Relaxed structures from a DFT study of Cl at the Σ27 (115)[1-10] symmetric tilt grain boundary in fcc Cu

They can include metastable forms and reference structures, such as a clean host or a free molecule. Learned potentials proposed many of the starting structures, and made any amorphous part.

A periodic cell (ClCu215), relaxed in r2SCAN with the first 30 atoms held:
216
Lattice="7.5851 0 0 0 13.1378 0 0 0 24.9664" pbc="T T T"
Cu 0 7.559 0.283
Cu 2.528 7.559 0.283
Cu 5.057 7.559 0.283
Cu 1.264 2.945 0.716
Cu 3.793 2.945 0.716
Cu 6.321 2.945 0.716
Cu 1.264 5.498 1.005
Cu 3.793 5.498 1.005
Cu 6.321 5.498 1.005
Cu 0 10.713 0.956
Cu 2.528 10.713 0.956
Cu 5.057 10.713 0.956
Cu 1.264 12.79 1.396
Cu 3.793 12.79 1.396
Cu 6.321 12.79 1.396
Cu 1.264 6.221 23.57
Cu 3.793 6.221 23.57
Cu 6.321 6.221 23.57
Cu 0 4.144 24.01
Cu 2.528 4.144 24.01
Cu 5.057 4.144 24.01
Cu 1.264 12.067 23.961
Cu 3.793 12.067 23.961
Cu 6.321 12.067 23.961
Cu 1.264 9.514 24.25
Cu 3.793 9.514 24.25
Cu 6.321 9.514 24.25
Cu 0 0.99 24.683
Cu 2.528 0.99 24.683
Cu 5.057 0.99 24.683
Cu 1.262 8.714 2.028
Cu 3.79 8.716 2.027
Cu 6.318 8.716 2.027
Cu 0.003 1.59 2.283
Cu 2.531 1.589 2.282
Cu 5.06 1.591 2.282
Cu 2.527 4.09 2.631
Cu 5.056 4.09 2.631
Cu 7.584 4.09 2.631
Cu 2.524 6.68 3.007
Cu 5.051 6.684 3.002
Cu 7.579 6.68 3.005
Cu 1.264 10.96 3.076
Cu 3.792 10.963 3.077
Cu 6.318 10.962 3.077
Cu 1.266 0.121 3.804
Cu 3.795 0.123 3.802
Cu 6.321 0.123 3.802
Cu 1.263 2.54 4.222
Cu 3.791 2.542 4.221
Cu 6.319 2.542 4.222
Cu 2.525 9.128 4.163
Cu 5.051 9.131 4.166
Cu 7.579 9.127 4.162
Cu 1.259 4.981 4.597
Cu 3.787 4.983 4.597
Cu 6.314 4.984 4.596
Cu 2.527 11.606 5.133
Cu 5.053 11.61 5.136
Cu 7.581 11.604 5.131
Cu 1.253 7.336 5.246
Cu 3.783 7.336 5.25
Cu 6.309 7.337 5.248
Cu 2.528 0.899 5.783
Cu 5.052 0.901 5.786
Cu 7.577 0.898 5.782
Cu 2.523 3.293 6.217
Cu 5.049 3.287 6.223
Cu 7.575 3.293 6.217
Cu 1.255 9.844 6.23
Cu 3.784 9.847 6.237
Cu 6.311 9.845 6.236
Cu 2.516 5.673 6.67
Cu 5.044 5.671 6.671
Cu 7.572 5.674 6.669
Cu 1.256 12.348 7.174
Cu 3.796 12.348 7.185
Cu 6.302 12.347 7.183
Cu 2.513 8.087 7.332
Cu 5.04 8.086 7.336
Cu 7.568 8.087 7.332
Cu 1.252 1.604 7.814
Cu 3.784 1.587 7.845
Cu 6.309 1.587 7.845
Cu 1.251 4.029 8.23
Cu 3.784 4.035 8.227
Cu 6.302 4.037 8.226
Cu 2.511 10.55 8.311
Cu 7.573 10.55 8.312
Cu 5.043 10.566 8.323
Cu 1.244 6.433 8.67
Cu 3.771 6.441 8.675
Cu 6.303 6.443 8.675
Cu 2.569 12.925 9.275
Cu 7.517 12.924 9.278
Cu 1.244 8.707 9.414
Cu 3.776 8.732 9.422
Cu 6.299 8.734 9.421
Cu 5.043 13.028 9.478
Cu 2.551 2.525 9.796
Cu 5.044 2.474 9.825
Cu 7.537 2.523 9.794
Cu 2.505 4.975 10.196
Cu 5.038 4.98 10.193
Cu 7.566 4.975 10.195
Cu 1.248 10.91 10.483
Cu 3.776 10.986 10.474
Cu 6.306 10.984 10.477
Cu 1.247 6.904 11.115
Cu 3.773 6.903 11.11
Cu 6.308 6.906 11.11
Cl 1.253 0.792 11.154
Cu 3.833 1.086 11.505
Cu 6.258 1.082 11.506
Cu 2.513 8.976 11.565
Cu 5.037 8.975 11.557
Cu 7.563 8.98 11.565
Cu 1.243 3.642 11.784
Cu 3.767 3.611 11.753
Cu 6.304 3.606 11.754
Cu 5.041 12.15 12.244
Cu 2.545 12.063 12.308
Cu 7.536 12.059 12.312
Cu 2.517 5.548 12.787
Cu 7.56 5.549 12.787
Cu 5.041 5.553 12.774
Cu 1.244 10.151 13.253
Cu 3.782 10.158 13.252
Cu 6.291 10.158 13.252
Cu 5.036 2.523 13.495
Cu 1.25 7.608 13.533
Cu 3.776 7.611 13.531
Cu 6.309 7.615 13.529
Cu 2.523 2.597 13.564
Cu 7.549 2.594 13.567
Cu 3.769 0.431 13.901
Cu 6.312 0.431 13.902
Cu 1.249 0.45 13.91
Cu 1.247 4.529 14.618
Cu 3.791 4.528 14.62
Cu 6.29 4.526 14.621
Cu 2.505 11.59 14.782
Cu 5.035 11.591 14.777
Cu 7.565 11.591 14.783
Cu 2.513 9.067 15.155
Cu 5.042 9.073 15.151
Cu 7.57 9.067 15.154
Cu 1.244 2.219 15.629
Cu 3.784 2.214 15.63
Cu 6.289 2.215 15.631
Cu 2.518 6.522 15.561
Cu 5.045 6.538 15.566
Cu 7.571 6.522 15.563
Cu 1.241 13.047 16.315
Cu 3.772 13.044 16.316
Cu 6.292 13.045 16.316
Cu 2.517 4.03 16.726
Cu 5.043 4.03 16.731
Cu 7.57 4.028 16.726
Cu 1.249 10.637 16.73
Cu 3.776 10.637 16.729
Cu 6.308 10.638 16.73
Cu 1.255 8.209 17.131
Cu 3.784 8.213 17.131
Cu 6.312 8.214 17.132
Cu 2.513 1.532 17.684
Cu 5.039 1.53 17.69
Cu 7.566 1.532 17.683
Cu 1.258 5.844 17.756
Cu 3.786 5.848 17.755
Cu 6.315 5.848 17.754
Cu 2.513 12.262 18.31
Cu 5.04 12.26 18.317
Cu 7.567 12.262 18.308
Cu 2.519 9.882 18.743
Cu 5.05 9.883 18.74
Cu 7.579 9.884 18.743
Cu 1.255 3.29 18.768
Cu 3.784 3.292 18.771
Cu 6.312 3.291 18.771
Cu 2.528 7.497 19.178
Cu 5.055 7.498 19.181
Cu 7.583 7.498 19.179
Cu 1.251 0.771 19.754
Cu 3.779 0.77 19.758
Cu 6.309 0.77 19.758
Cu -0.001 5.072 19.812
Cu 2.527 5.073 19.812
Cu 5.056 5.074 19.814
Cu 1.255 11.555 20.375
Cu 3.781 11.554 20.377
Cu 6.314 11.553 20.376
Cu 1.263 9.12 20.743
Cu 3.792 9.121 20.743
Cu 6.32 9.12 20.743
Cu 2.522 2.572 20.818
Cu 5.051 2.572 20.82
Cu 7.579 2.571 20.818
Cu 1.27 6.706 21.158
Cu 3.798 6.706 21.161
Cu 6.328 6.705 21.16
Cu 1.263 4.409 21.882
Cu 3.79 4.409 21.881
Cu 6.32 4.408 21.881
Cu 2.522 0.112 21.979
Cu 5.05 0.111 21.979
Cu 7.578 0.111 21.98
Cu 2.524 10.658 22.339
Cu 5.054 10.66 22.337
Cu 7.584 10.658 22.339
Cu 0.004 8.162 22.684
Cu 2.533 8.162 22.684
Cu 5.061 8.162 22.683
Cu 1.262 2.154 22.943
Cu 3.789 2.154 22.945
Cu 6.319 2.153 22.945

A periodic cell (ClCu215), relaxed in r2SCAN with the first 30 atoms held:
216
Lattice="7.5851 0 0 0 13.1378 0 0 0 24.9664" pbc="T T T"
Cu 0 7.559 0.283
Cu 2.528 7.559 0.283
Cu 5.057 7.559 0.283
Cu 1.264 2.945 0.716
Cu 3.793 2.945 0.716
Cu 6.321 2.945 0.716
Cu 1.264 5.498 1.005
Cu 3.793 5.498 1.005
Cu 6.321 5.498 1.005
Cu 0 10.713 0.956
Cu 2.528 10.713 0.956
Cu 5.057 10.713 0.956
Cu 1.264 12.79 1.396
Cu 3.793 12.79 1.396
Cu 6.321 12.79 1.396
Cu 1.264 6.221 23.57
Cu 3.793 6.221 23.57
Cu 6.321 6.221 23.57
Cu 0 4.144 24.01
Cu 2.528 4.144 24.01
Cu 5.057 4.144 24.01
Cu 1.264 12.067 23.961
Cu 3.793 12.067 23.961
Cu 6.321 12.067 23.961
Cu 1.264 9.514 24.25
Cu 3.793 9.514 24.25
Cu 6.321 9.514 24.25
Cu 0 0.99 24.683
Cu 2.528 0.99 24.683
Cu 5.057 0.99 24.683
Cu 1.262 8.719 2.02
Cu 3.79 8.72 2.02
Cu 6.319 8.72 2.02
Cu 0.004 1.591 2.283
Cu 2.531 1.59 2.283
Cu 5.06 1.59 2.284
Cu 2.527 4.092 2.631
Cu 5.055 4.093 2.63
Cu 7.584 4.092 2.631
Cu 2.523 6.681 3
Cu 5.05 6.684 3.006
Cu 7.58 6.682 3.001
Cu 1.264 10.969 3.085
Cu 3.792 10.971 3.083
Cu 6.32 10.97 3.083
Cu 1.267 0.127 3.811
Cu 3.793 0.13 3.808
Cu 6.325 0.13 3.807
Cu 2.525 9.129 4.146
Cu 5.052 9.128 4.144
Cu 7.58 9.127 4.145
Cu 1.263 2.545 4.223
Cu 3.791 2.547 4.222
Cu 6.318 2.548 4.222
Cu 1.257 4.988 4.597
Cu 3.786 4.986 4.598
Cu 6.314 4.987 4.596
Cu 1.254 7.345 5.245
Cu 3.78 7.343 5.246
Cu 6.312 7.343 5.246
Cu 2.531 11.621 5.152
Cu 5.054 11.629 5.15
Cu 7.577 11.621 5.151
Cu 2.53 0.91 5.791
Cu 5.054 0.904 5.791
Cu 7.576 0.912 5.79
Cu 2.519 3.304 6.219
Cu 5.047 3.295 6.222
Cu 7.576 3.306 6.217
Cu 1.255 9.837 6.196
Cu 3.798 9.834 6.198
Cu 6.299 9.834 6.198
Cu 2.514 5.687 6.668
Cu 5.043 5.681 6.664
Cu 7.571 5.688 6.668
Cu 1.256 12.379 7.187
Cu 3.788 12.374 7.232
Cu 6.313 12.376 7.233
Cu 2.511 8.097 7.343
Cu 5.042 8.095 7.344
Cu 7.57 8.097 7.344
Cu 1.255 1.634 7.829
Cu 3.793 1.623 7.835
Cu 6.303 1.625 7.836
Cu 3.777 4.039 8.228
Cu 6.305 4.04 8.227
Cu 1.248 4.055 8.224
Cu 2.549 10.502 8.215
Cu 7.538 10.501 8.218
Cu 5.044 10.559 8.325
Cu 3.779 6.444 8.669
Cu 6.297 6.445 8.669
Cu 1.245 6.457 8.675
Cu 2.585 0.068 9.375
Cu 7.512 0.07 9.379
Cu 3.764 8.722 9.447
Cu 6.311 8.721 9.449
Cu 1.246 8.733 9.466
Cu 5.048 13.005 9.493
Cu 2.51 2.507 9.834
Cu 5.043 2.47 9.831
Cu 7.577 2.51 9.836
Cu 2.509 4.975 10.178
Cu 5.036 4.959 10.175
Cu 7.561 4.977 10.178
Cl 1.248 11.395 10.312
Cu 6.267 10.947 10.508
Cu 3.821 10.95 10.502
Cu 1.246 6.873 11.111
Cu 3.788 6.87 11.106
Cu 6.288 6.869 11.107
Cu 3.774 1.088 11.488
Cu 6.316 1.091 11.495
Cu 1.254 1.18 11.557
Cu 2.523 8.872 11.641
Cu 5.038 8.947 11.579
Cu 7.555 8.868 11.642
Cu 3.773 3.615 11.747
Cu 6.299 3.619 11.749
Cu 1.243 3.662 11.765
Cu 5.044 12.176 12.232
Cu 2.534 12.167 12.301
Cu 7.554 12.169 12.304
Cu 5.038 5.543 12.787
Cu 2.518 5.551 12.79
Cu 7.56 5.553 12.789
Cu 3.77 10.186 13.221
Cu 6.304 10.188 13.22
Cu 1.246 10.133 13.289
Cu 2.509 2.519 13.488
Cu 5.036 2.51 13.48
Cu 7.564 2.518 13.488
Cu 3.789 7.6 13.549
Cu 6.297 7.6 13.548
Cu 1.25 7.59 13.555
Cu 1.25 0.418 13.909
Cu 3.78 0.416 13.895
Cu 6.303 0.415 13.9
Cu 1.247 4.486 14.59
Cu 3.777 4.482 14.593
Cu 6.301 4.481 14.594
Cu 2.507 11.576 14.779
Cu 5.035 11.58 14.775
Cu 7.563 11.576 14.779
Cu 5.044 9.075 15.14
Cu 2.525 9.057 15.155
Cu 7.56 9.057 15.155
Cu 1.246 2.204 15.61
Cu 3.774 2.202 15.605
Cu 6.304 2.201 15.606
Cu 2.52 6.495 15.554
Cu 5.045 6.498 15.56
Cu 7.571 6.495 15.555
Cu 1.239 13.036 16.315
Cu 3.767 13.037 16.309
Cu 6.297 13.036 16.31
Cu 2.517 4.019 16.712
Cu 5.045 4.014 16.711
Cu 7.573 4.019 16.712
Cu 1.248 10.625 16.728
Cu 3.778 10.63 16.729
Cu 6.306 10.629 16.729
Cu 1.255 8.195 17.119
Cu 3.787 8.197 17.123
Cu 6.309 8.197 17.123
Cu 2.512 1.527 17.674
Cu 5.039 1.527 17.673
Cu 7.567 1.527 17.675
Cu 1.26 5.832 17.75
Cu 3.789 5.83 17.753
Cu 6.317 5.831 17.752
Cu 2.513 12.255 18.31
Cu 5.041 12.257 18.308
Cu 7.568 12.254 18.31
Cu 2.519 9.875 18.739
Cu 5.048 9.875 18.736
Cu 7.577 9.873 18.738
Cu 1.256 3.287 18.76
Cu 3.784 3.287 18.762
Cu 6.312 3.286 18.763
Cu 0 7.487 19.172
Cu 2.529 7.488 19.172
Cu 5.058 7.489 19.175
Cu 1.251 0.768 19.748
Cu 3.779 0.769 19.749
Cu 6.308 0.768 19.751
Cu 0.001 5.065 19.813
Cu 2.527 5.065 19.813
Cu 5.056 5.065 19.812
Cu 6.312 11.55 20.373
Cu 1.256 11.551 20.374
Cu 3.784 11.551 20.372
Cu 1.263 9.115 20.74
Cu 3.792 9.117 20.739
Cu 6.32 9.116 20.739
Cu 2.522 2.57 20.815
Cu 5.051 2.569 20.815
Cu 7.58 2.57 20.815
Cu 1.272 6.703 21.158
Cu 3.799 6.703 21.157
Cu 6.329 6.702 21.157
Cu 1.264 4.407 21.883
Cu 3.792 4.406 21.881
Cu 6.32 4.406 21.881
Cu 2.522 0.11 21.974
Cu 5.05 0.11 21.975
Cu 7.579 0.11 21.976
Cu 2.527 10.657 22.336
Cu 5.055 10.657 22.337
Cu 7.583 10.657 22.337
Cu 0.004 8.161 22.683
Cu 2.534 8.16 22.683
Cu 5.062 8.161 22.683
Cu 1.262 2.152 22.942
Cu 3.79 2.152 22.942
Cu 6.319 2.151 22.942

A periodic cell (ClCu215), relaxed in r2SCAN with the first 30 atoms held:
216
Lattice="7.5851 0 0 0 13.1378 0 0 0 24.9664" pbc="T T T"
Cu 0 7.559 0.283
Cu 2.528 7.559 0.283
Cu 5.057 7.559 0.283
Cu 1.264 2.945 0.716
Cu 3.793 2.945 0.716
Cu 6.321 2.945 0.716
Cu 1.264 5.498 1.005
Cu 3.793 5.498 1.005
Cu 6.321 5.498 1.005
Cu 0 10.713 0.956
Cu 2.528 10.713 0.956
Cu 5.057 10.713 0.956
Cu 1.264 12.79 1.396
Cu 3.793 12.79 1.396
Cu 6.321 12.79 1.396
Cu 1.264 6.221 23.57
Cu 3.793 6.221 23.57
Cu 6.321 6.221 23.57
Cu 0 4.144 24.01
Cu 2.528 4.144 24.01
Cu 5.057 4.144 24.01
Cu 1.264 12.067 23.961
Cu 3.793 12.067 23.961
Cu 6.321 12.067 23.961
Cu 1.264 9.514 24.25
Cu 3.793 9.514 24.25
Cu 6.321 9.514 24.25
Cu 0 0.99 24.683
Cu 2.528 0.99 24.683
Cu 5.057 0.99 24.683
Cu 1.262 8.739 2.002
Cu 3.79 8.739 2.001
Cu 6.32 8.739 2.001
Cu 0.003 1.605 2.282
Cu 2.532 1.605 2.281
Cu 5.06 1.603 2.282
Cu -0.001 4.112 2.63
Cu 2.527 4.112 2.628
Cu 5.055 4.112 2.627
Cu 2.523 6.702 2.975
Cu 5.052 6.702 2.979
Cu 7.582 6.702 2.976
Cu 1.265 10.993 3.085
Cu 3.792 10.994 3.086
Cu 6.323 10.994 3.086
Cu 1.266 0.16 3.8
Cu 3.795 0.161 3.802
Cu 6.323 0.162 3.802
Cu 2.524 9.145 4.112
Cu 5.053 9.145 4.108
Cu 7.583 9.145 4.112
Cu 1.263 2.595 4.212
Cu 3.792 2.595 4.212
Cu 6.319 2.596 4.212
Cu 1.26 5.029 4.6
Cu 3.787 5.031 4.592
Cu 6.317 5.029 4.593
Cu 2.525 11.674 5.144
Cu 5.054 11.675 5.143
Cu 7.584 11.675 5.144
Cu 1.255 7.372 5.213
Cu 3.782 7.372 5.209
Cu 6.312 7.371 5.208
Cu 2.522 1 5.751
Cu 5.052 1.002 5.754
Cu 7.582 1 5.751
Cu 1.255 9.87 6.143
Cu 3.783 9.869 6.137
Cu 6.313 9.869 6.138
Cu 2.52 3.392 6.216
Cu 5.048 3.396 6.211
Cu 7.576 3.392 6.217
Cu 2.525 5.753 6.685
Cu 5.046 5.755 6.682
Cu 7.568 5.752 6.686
Cu 1.256 12.5 7.156
Cu 3.783 12.508 7.152
Cu 6.314 12.508 7.152
Cu 2.519 8.141 7.286
Cu 5.042 8.141 7.277
Cu 7.567 8.14 7.286
Cu 1.252 1.761 7.777
Cu 3.781 1.767 7.78
Cu 6.308 1.766 7.78
Cu 2.527 10.68 8.148
Cu 5.043 10.676 8.132
Cu 7.561 10.681 8.148
Cu 1.249 4.148 8.266
Cu 3.785 4.157 8.261
Cu 6.297 4.155 8.261
Cu 1.25 6.542 8.684
Cu 3.775 6.562 8.719
Cu 6.307 6.561 8.717
Cu 2.517 0.113 9.251
Cu 5.041 0.112 9.254
Cu 7.567 0.116 9.252
Cu 1.245 8.944 9.254
Cu 3.784 8.901 9.299
Cu 6.291 8.902 9.296
Cu 2.508 2.527 9.824
Cu 5.038 2.543 9.823
Cu 7.568 2.529 9.823
Cu 2.53 5.049 10.217
Cu 7.543 5.045 10.216
Cu 3.788 11.345 10.199
Cu 6.289 11.348 10.198
Cu 1.247 11.368 10.192
Cu 5.036 5.116 10.251
Cu 3.825 7.169 11.178
Cu 6.252 7.169 11.179
Cu 5.035 9.392 11.333
Cu 2.541 9.548 11.293
Cu 7.53 9.548 11.292
Cu 1.246 0.909 11.39
Cu 3.772 0.915 11.392
Cu 6.304 0.918 11.393
Cl 1.226 7.439 11.4
Cu 1.241 3.569 11.712
Cu 3.773 3.563 11.715
Cu 6.292 3.564 11.714
Cu 2.512 11.913 12.254
Cu 5.04 11.911 12.253
Cu 7.568 11.914 12.253
Cu 2.542 5.478 12.711
Cu 5.034 5.538 12.695
Cu 7.526 5.473 12.714
Cu 1.24 9.932 13.341
Cu 3.771 9.902 13.331
Cu 6.296 9.899 13.333
Cu 5.031 2.347 13.372
Cu 2.503 2.353 13.373
Cu 7.561 2.353 13.373
Cu 3.785 7.397 13.737
Cu 6.288 7.396 13.739
Cu 1.245 0.268 13.821
Cu 3.774 0.264 13.82
Cu 6.303 0.265 13.821
Cu 1.245 7.319 13.852
Cu 1.244 4.405 14.496
Cu 3.78 4.393 14.502
Cu 6.291 4.392 14.503
Cu 5.031 11.448 14.762
Cu 2.508 11.454 14.765
Cu 7.555 11.452 14.765
Cu 2.513 8.935 15.24
Cu 5.038 8.937 15.25
Cu 7.564 8.934 15.241
Cu 1.241 2.123 15.506
Cu 3.768 2.119 15.505
Cu 6.299 2.117 15.505
Cu 2.531 6.331 15.697
Cu 5.042 6.345 15.692
Cu 7.551 6.332 15.697
Cu 1.238 12.96 16.254
Cu 3.768 12.961 16.255
Cu 6.295 12.96 16.256
Cu 2.513 3.926 16.657
Cu 5.041 3.931 16.655
Cu 7.57 3.926 16.657
Cu 1.247 10.554 16.742
Cu 3.775 10.555 16.743
Cu 6.305 10.553 16.744
Cu 1.252 8.101 17.193
Cu 3.781 8.105 17.196
Cu 6.308 8.104 17.196
Cu 2.509 1.476 17.598
Cu 5.037 1.478 17.596
Cu 7.566 1.476 17.598
Cu 1.256 5.71 17.82
Cu 3.784 5.713 17.824
Cu 6.313 5.712 17.824
Cu 2.512 12.21 18.277
Cu 5.04 12.209 18.275
Cu 7.57 12.21 18.277
Cu 1.254 3.221 18.738
Cu 3.783 3.225 18.734
Cu 6.31 3.225 18.734
Cu 2.52 9.822 18.75
Cu 5.048 9.823 18.753
Cu 7.577 9.821 18.75
Cu 2.524 7.419 19.213
Cu 5.053 7.421 19.217
Cu 7.581 7.418 19.213
Cu 1.251 0.739 19.7
Cu 3.78 0.74 19.696
Cu 6.306 0.742 19.695
Cu 2.524 4.985 19.858
Cu 5.054 4.986 19.855
Cu 7.583 4.984 19.857
Cu 1.256 11.522 20.352
Cu 3.785 11.525 20.354
Cu 6.314 11.526 20.354
Cu 1.262 9.085 20.748
Cu 3.79 9.086 20.749
Cu 6.32 9.086 20.749
Cu 2.524 2.525 20.808
Cu 5.051 2.526 20.808
Cu 7.578 2.524 20.807
Cu 1.268 6.66 21.178
Cu 3.796 6.659 21.179
Cu 6.324 6.659 21.179
Cu 2.522 0.089 21.947
Cu 5.05 0.091 21.947
Cu 7.577 0.09 21.947
Cu 1.263 4.362 21.905
Cu 3.792 4.364 21.903
Cu 6.32 4.364 21.903
Cu 2.526 10.652 22.331
Cu 5.055 10.653 22.33
Cu 7.583 10.652 22.332
Cu 0.004 8.152 22.685
Cu 2.532 8.152 22.685
Cu 5.061 8.153 22.685
Cu 1.262 2.123 22.938
Cu 3.79 2.124 22.94
Cu 6.318 2.124 22.939

A periodic cell (ClCu215), relaxed in r2SCAN with the first 30 atoms held:
216
Lattice="7.5851 0 0 0 13.1378 0 0 0 24.9664" pbc="T T T"
Cu 0 7.559 0.283
Cu 2.528 7.559 0.283
Cu 5.057 7.559 0.283
Cu 1.264 2.945 0.716
Cu 3.793 2.945 0.716
Cu 6.321 2.945 0.716
Cu 1.264 5.498 1.005
Cu 3.793 5.498 1.005
Cu 6.321 5.498 1.005
Cu 0 10.713 0.956
Cu 2.528 10.713 0.956
Cu 5.057 10.713 0.956
Cu 1.264 12.79 1.396
Cu 3.793 12.79 1.396
Cu 6.321 12.79 1.396
Cu 1.264 6.221 23.57
Cu 3.793 6.221 23.57
Cu 6.321 6.221 23.57
Cu 0 4.144 24.01
Cu 2.528 4.144 24.01
Cu 5.057 4.144 24.01
Cu 1.264 12.067 23.961
Cu 3.793 12.067 23.961
Cu 6.321 12.067 23.961
Cu 1.264 9.514 24.25
Cu 3.793 9.514 24.25
Cu 6.321 9.514 24.25
Cu 0 0.99 24.683
Cu 2.528 0.99 24.683
Cu 5.057 0.99 24.683
Cu 1.263 8.719 2.025
Cu 3.789 8.719 2.026
Cu 6.317 8.72 2.025
Cu 0.002 1.591 2.283
Cu 2.531 1.591 2.283
Cu 5.059 1.591 2.283
Cu 2.527 4.091 2.629
Cu 5.055 4.091 2.629
Cu 7.583 4.091 2.63
Cu 2.522 6.683 3.002
Cu 5.05 6.683 3.001
Cu 7.579 6.683 2.998
Cu 1.261 10.97 3.081
Cu 3.79 10.973 3.082
Cu 6.32 10.97 3.081
Cu 1.264 0.131 3.806
Cu 3.793 0.133 3.805
Cu 6.321 0.131 3.807
Cu 1.262 2.548 4.223
Cu 3.79 2.549 4.224
Cu 6.318 2.548 4.223
Cu 2.523 9.138 4.157
Cu 5.048 9.138 4.157
Cu 7.579 9.132 4.152
Cu 1.258 4.985 4.595
Cu 3.786 4.985 4.596
Cu 6.314 4.986 4.595
Cu 2.524 11.626 5.145
Cu 5.052 11.624 5.144
Cu 7.581 11.626 5.146
Cu 1.254 7.34 5.233
Cu 3.78 7.344 5.235
Cu 6.308 7.341 5.233
Cu 2.522 0.914 5.789
Cu 5.049 0.914 5.789
Cu 7.579 0.914 5.789
Cu 2.518 3.304 6.224
Cu 5.048 3.303 6.225
Cu 7.576 3.301 6.225
Cu 6.311 9.849 6.211
Cu 1.252 9.851 6.213
Cu 3.782 9.858 6.224
Cu 2.517 5.686 6.665
Cu 5.04 5.686 6.663
Cu 7.571 5.685 6.66
Cu 1.265 12.378 7.199
Cu 3.782 12.386 7.208
Cu 6.299 12.378 7.197
Cu 2.51 8.099 7.32
Cu 5.039 8.098 7.319
Cu 7.568 8.094 7.315
Cu 1.26 1.626 7.839
Cu 3.78 1.625 7.838
Cu 6.299 1.627 7.839
Cu 1.245 4.052 8.232
Cu 3.776 4.054 8.234
Cu 6.305 4.053 8.232
Cu 2.512 10.572 8.278
Cu 5.04 10.573 8.28
Cu 7.568 10.572 8.275
Cu 1.244 6.453 8.663
Cu 3.771 6.466 8.671
Cu 6.298 6.454 8.663
Cu 7.568 13.08 9.251
Cu 1.233 8.733 9.401
Cu 6.303 8.732 9.401
Cu 3.77 8.76 9.405
Cu 2.518 13.06 9.416
Cu 5.038 13.06 9.417
Cu 2.514 2.499 9.815
Cu 5.037 2.499 9.815
Cu 7.569 2.488 9.831
Cu 2.512 4.992 10.188
Cu 5.026 4.994 10.188
Cu 7.561 4.996 10.181
Cu 1.289 10.949 10.386
Cu 6.26 10.943 10.392
Cu 3.775 11.042 10.421
Cu 1.256 6.913 11.1
Cu 3.772 6.942 11.101
Cu 6.29 6.914 11.099
Cu 3.779 1.036 11.439
Cu 1.331 1.227 11.54
Cu 6.229 1.223 11.538
Cu 2.5 9.02 11.539
Cu 5.04 9.019 11.541
Cu 7.563 8.954 11.566
Cu 3.769 3.61 11.746
Cu 1.236 3.661 11.763
Cu 6.301 3.661 11.764
Cl 7.564 12.378 11.783
Cu 2.544 12.114 12.248
Cu 5.004 12.112 12.252
Cu 2.516 5.569 12.769
Cu 5.031 5.572 12.77
Cu 7.566 5.58 12.773
Cu 3.768 10.167 13.249
Cu 1.248 10.116 13.287
Cu 6.29 10.112 13.287
Cu 2.504 2.497 13.478
Cu 5.035 2.496 13.478
Cu 7.562 2.494 13.483
Cu 1.251 7.608 13.528
Cu 3.776 7.626 13.517
Cu 6.304 7.607 13.529
Cu 1.271 0.403 13.947
Cu 3.773 0.389 13.869
Cu 6.275 0.404 13.95
Cu 1.247 4.48 14.564
Cu 3.774 4.464 14.557
Cu 6.302 4.482 14.564
Cu 7.562 11.549 14.824
Cu 2.497 11.563 14.787
Cu 5.041 11.564 14.787
Cu 2.521 9.05 15.167
Cu 5.031 9.049 15.165
Cu 7.569 9.047 15.165
Cu 2.518 6.491 15.536
Cu 5.04 6.489 15.536
Cu 7.571 6.491 15.546
Cu 1.239 2.204 15.607
Cu 3.773 2.192 15.598
Cu 6.305 2.204 15.609
Cu 1.236 13.027 16.324
Cu 3.768 13.031 16.307
Cu 6.298 13.027 16.324
Cu 2.515 4.018 16.688
Cu 5.043 4.018 16.688
Cu 7.571 4.026 16.692
Cu 1.254 10.613 16.749
Cu 3.776 10.624 16.741
Cu 6.296 10.613 16.749
Cu 1.256 8.181 17.125
Cu 3.783 8.19 17.134
Cu 6.309 8.183 17.126
Cu 2.51 1.526 17.668
Cu 5.038 1.526 17.669
Cu 7.567 1.525 17.679
Cu 3.786 5.824 17.744
Cu 1.26 5.823 17.752
Cu 6.313 5.823 17.751
Cu 7.568 12.247 18.318
Cu 2.513 12.254 18.312
Cu 5.038 12.253 18.312
Cu 1.256 3.292 18.747
Cu 3.783 3.291 18.746
Cu 6.311 3.292 18.749
Cu 5.046 9.87 18.75
Cu 7.575 9.865 18.745
Cu 2.52 9.87 18.751
Cu 2.528 7.482 19.177
Cu 5.055 7.483 19.177
Cu 7.584 7.48 19.176
Cu 1.252 0.767 19.749
Cu 3.78 0.77 19.747
Cu 6.307 0.766 19.749
Cu 2.528 5.063 19.814
Cu 5.054 5.063 19.814
Cu 7.584 5.06 19.816
Cu 1.254 11.549 20.379
Cu 6.311 11.548 20.378
Cu 3.783 11.55 20.375
Cu 1.262 9.113 20.744
Cu 3.792 9.114 20.748
Cu 6.32 9.112 20.744
Cu 2.522 2.573 20.806
Cu 5.051 2.573 20.806
Cu 7.579 2.572 20.805
Cu 1.271 6.7 21.159
Cu 3.799 6.7 21.16
Cu 6.328 6.699 21.159
Cu 1.263 4.404 21.884
Cu 3.791 4.404 21.882
Cu 6.319 4.404 21.884
Cu 2.521 0.109 21.972
Cu 5.049 0.109 21.974
Cu 7.578 0.108 21.974
Cu 2.526 10.657 22.339
Cu 5.053 10.657 22.339
Cu 7.582 10.656 22.339
Cu 0.004 8.159 22.685
Cu 2.532 8.16 22.685
Cu 5.062 8.159 22.684
Cu 3.79 2.149 22.937
Cu 6.319 2.15 22.938
Cu 1.262 2.15 22.938
